Relaxed structures from a DFT study of B on Si's site next to a vacancy of Si in SiGe (F-43m); an ordered alloy

They can include metastable forms, forms that only their symmetry keeps from distorting, and reference structures, such as a clean host or a free molecule. Many lattices were held, and may come from another functional. Learned potentials proposed many of the starting structures, and made any amorphous part.

A supercell with the defect (1 B, 108 Ge and 106 Si atoms, net moment 1 μB), relaxed in HSE06:
215
Lattice="-0.0001 0 -16.6403 16.6402 0 0.0001 0 -16.6402 0" pbc="T T T"
Ge 8.331 -8.331 -16.636
Si 1.372 -15.289 -15.304
Si 6.925 -15.264 -15.265
Si 12.48 -15.257 -15.262
Si 4.157 -12.48 -15.259
Si 9.706 -12.487 -15.259
Si 15.257 -12.48 -15.261
Si 1.393 -9.693 -15.265
Si 6.933 -9.707 -15.255
Si 12.487 -9.706 -15.259
Si 4.183 -6.912 -15.273
Si 9.707 -6.933 -15.255
Si 15.264 -6.925 -15.265
Si 6.911 -4.183 -15.274
Si 12.48 -4.157 -15.259
Si 1.389 -4.133 -15.299
Si 4.133 -1.389 -15.299
Si 9.692 -1.394 -15.265
Si 15.289 -1.372 -15.304
Ge 2.749 -16.629 -13.873
Ge 0.001 -13.887 -13.894
Ge 5.545 -13.87 -13.878
Ge 11.094 -13.871 -13.87
Ge 2.775 -11.086 -13.878
Ge 8.321 -11.096 -13.869
Ge 13.871 -11.094 -13.87
Ge 0.006 -8.311 -13.879
Ge 5.55 -8.316 -13.868
Ge 11.096 -8.321 -13.869
Ge 8.315 -5.551 -13.869
Ge 2.787 -5.521 -13.899
Ge 13.87 -5.545 -13.878
Ge 5.521 -2.788 -13.899
Ge 11.085 -2.775 -13.878
Ge 16.629 -2.749 -13.873
Ge 8.31 -0.006 -13.879
Ge 13.887 -0.001 -13.894
Si 4.161 -15.253 -12.484
Si 9.703 -15.259 -12.484
Si 15.253 -15.253 -12.491
Si 1.385 -12.486 -12.501
Si 6.933 -12.486 -12.483
Si 12.481 -12.481 -12.481
Si 4.159 -9.708 -12.481
Si 9.709 -9.709 -12.481
Si 15.259 -9.703 -12.484
Si 1.39 -6.913 -12.504
Si 6.934 -6.935 -12.479
Si 12.486 -6.933 -12.483
Si 4.156 -4.156 -12.482
Si 9.707 -4.16 -12.481
Si 15.253 -4.161 -12.484
Si 1.384 -1.384 -12.48
Si 6.913 -1.391 -12.504
Si 12.486 -1.386 -12.501
Ge 16.633 -16.633 -11.093
Ge 2.767 -13.861 -11.098
Ge 8.318 -13.873 -11.093
Ge 13.869 -13.868 -11.095
Ge 0.005 -11.094 -11.099
Ge 5.546 -11.102 -11.093
Ge 11.095 -11.095 -11.092
Ge 2.773 -8.306 -11.108
Ge 8.323 -8.323 -11.092
Ge 13.873 -8.318 -11.092
Ge 0.004 -5.542 -11.1
Ge 5.545 -5.545 -11.096
Ge 11.102 -5.547 -11.093
Ge 2.771 -2.771 -11.093
Ge 8.306 -2.774 -11.108
Ge 13.861 -2.767 -11.098
Ge 5.542 -0.004 -11.1
Ge 11.094 -0.005 -11.099
Si 6.928 -15.261 -9.704
Si 12.478 -15.256 -9.707
Si 1.384 -15.247 -9.708
Si 4.158 -12.483 -9.693
Si 9.706 -12.484 -9.706
Si 15.256 -12.478 -9.706
Si 1.392 -9.698 -9.704
Si 6.935 -9.715 -9.708
Si 12.484 -9.706 -9.706
Si 4.158 -6.93 -9.709
Si 9.715 -6.935 -9.708
Si 15.26 -6.928 -9.703
Si 1.384 -4.156 -9.706
Si 6.93 -4.158 -9.709
Si 12.483 -4.158 -9.693
Si 4.155 -1.384 -9.706
Si 9.698 -1.392 -9.704
Si 15.246 -1.384 -9.708
Ge 2.765 -16.635 -8.321
Ge 0 -13.861 -8.312
Ge 5.543 -13.884 -8.305
Ge 11.09 -13.87 -8.317
Ge 2.77 -11.088 -8.299
Ge 8.32 -11.102 -8.315
Ge 13.87 -11.091 -8.317
Ge 0.007 -8.305 -8.306
Ge 5.547 -8.325 -8.329
Ge 11.102 -8.32 -8.315
Ge 2.775 -5.538 -8.32
Ge 8.325 -5.546 -8.329
Ge 13.883 -5.543 -8.305
Ge 5.539 -2.775 -8.32
Ge 11.088 -2.77 -8.299
Ge 16.635 -2.765 -8.321
Ge 8.305 -0.007 -8.306
Ge 13.861 0 -8.312
Si 6.944 -6.944 -6.951
Si 4.148 -15.27 -6.913
Si 9.701 -15.261 -6.926
Si 15.251 -15.251 -6.929
Si 1.389 -12.486 -6.91
Si 6.93 -12.491 -6.926
Si 12.479 -12.479 -6.93
Si 4.166 -9.691 -6.916
Si 9.71 -9.711 -6.931
Si 15.261 -9.701 -6.926
Si 1.393 -6.906 -6.909
Si 12.49 -6.93 -6.926
Si 4.154 -4.154 -6.928
Si 9.691 -4.165 -6.916
Si 15.27 -4.148 -6.913
Si 1.369 -1.369 -6.937
Si 6.906 -1.393 -6.909
Si 12.486 -1.389 -6.91
Ge 5.558 -5.558 -5.573
Ge 2.754 -2.754 -5.561
Ge 16.63 -16.63 -5.532
Ge 2.767 -13.891 -5.518
Ge 8.311 -13.883 -5.534
Ge 13.863 -13.864 -5.543
Ge 0.006 -11.082 -5.533
Ge 5.546 -11.097 -5.542
Ge 11.095 -11.095 -5.538
Ge 2.776 -8.291 -5.522
Ge 8.323 -8.323 -5.548
Ge 13.883 -8.311 -5.534
Ge 0.03 -5.51 -5.499
Ge 11.096 -5.546 -5.542
Ge 8.29 -2.776 -5.522
Ge 13.891 -2.767 -5.518
Ge 5.51 -0.029 -5.499
Ge 11.081 -0.006 -5.533
Si 12.477 -15.258 -4.156
Si 4.157 -12.484 -4.157
Si 9.701 -12.488 -4.154
Si 15.258 -12.477 -4.156
Si 6.935 -9.709 -4.16
Si 12.487 -9.701 -4.154
Si 9.708 -6.934 -4.16
Si 12.484 -4.157 -4.157
Si 1.393 -15.293 -4.119
Si 6.911 -15.273 -4.147
Si 1.401 -9.689 -4.145
Si 4.182 -6.884 -4.129
Si 15.273 -6.911 -4.147
Si 6.883 -4.181 -4.128
Si 1.411 -4.078 -4.09
Si 4.078 -1.411 -4.09
Si 9.689 -1.401 -4.145
Si 15.293 -1.393 -4.119
Ge 0 -13.874 -2.778
Ge 5.514 -13.893 -2.767
Ge 11.079 -13.888 -2.772
Ge 2.778 -11.093 -2.766
Ge 8.309 -11.105 -2.767
Ge 13.887 -11.079 -2.773
Ge 0.057 -8.258 -2.765
Ge 5.56 -8.312 -2.773
Ge 11.105 -8.309 -2.767
Ge 8.311 -5.559 -2.773
Ge 13.893 -5.514 -2.767
Ge 11.093 -2.778 -2.766
Ge 8.258 -0.057 -2.765
Ge 13.874 0 -2.778
Ge 2.936 -5.354 -2.725
Ge 5.352 -2.936 -2.723
Ge 0.128 -2.618 -2.639
Ge 2.618 -0.128 -2.639
Si 4.1 -15.298 -1.406
Si 9.675 -15.287 -1.384
Si 15.295 -15.295 -1.39
Si 1.387 -12.486 -1.389
Si 6.913 -12.497 -1.388
Si 12.5 -12.5 -1.389
Si 4.166 -9.697 -1.389
Si 9.719 -9.719 -1.389
Si 15.287 -9.675 -1.384
Si 6.932 -6.932 -1.374
Si 12.497 -6.913 -1.388
Si 1.489 -6.826 -1.383
Si 9.697 -4.166 -1.389
Si 15.298 -4.1 -1.406
Si 6.825 -1.489 -1.384
B 1.364 -1.364 -1.434
Si 12.486 -1.388 -1.389
Ge 5.506 -5.507 -0.071
Ge 0.128 -0.128 -0.125
Ge 2.775 -13.874 -0.001
Ge 8.309 -13.876 -0.005
Ge 13.895 -13.895 -0.005
Ge 0.012 -11.087 -0.005
Ge 5.544 -11.093 -0.002
Ge 11.11 -11.11 0
Ge 2.79 -8.296 -0.004
Ge 13.876 -8.309 -0.005
Ge 0 -5.526 -0.023
Ge 11.093 -5.544 -0.002
Ge 8.295 -2.79 -0.005
Ge 13.874 -2.775 -0.001
Ge 2.44 -2.44 -0.026
Ge 5.526 0 -0.023
Ge 11.087 -0.012 -0.005
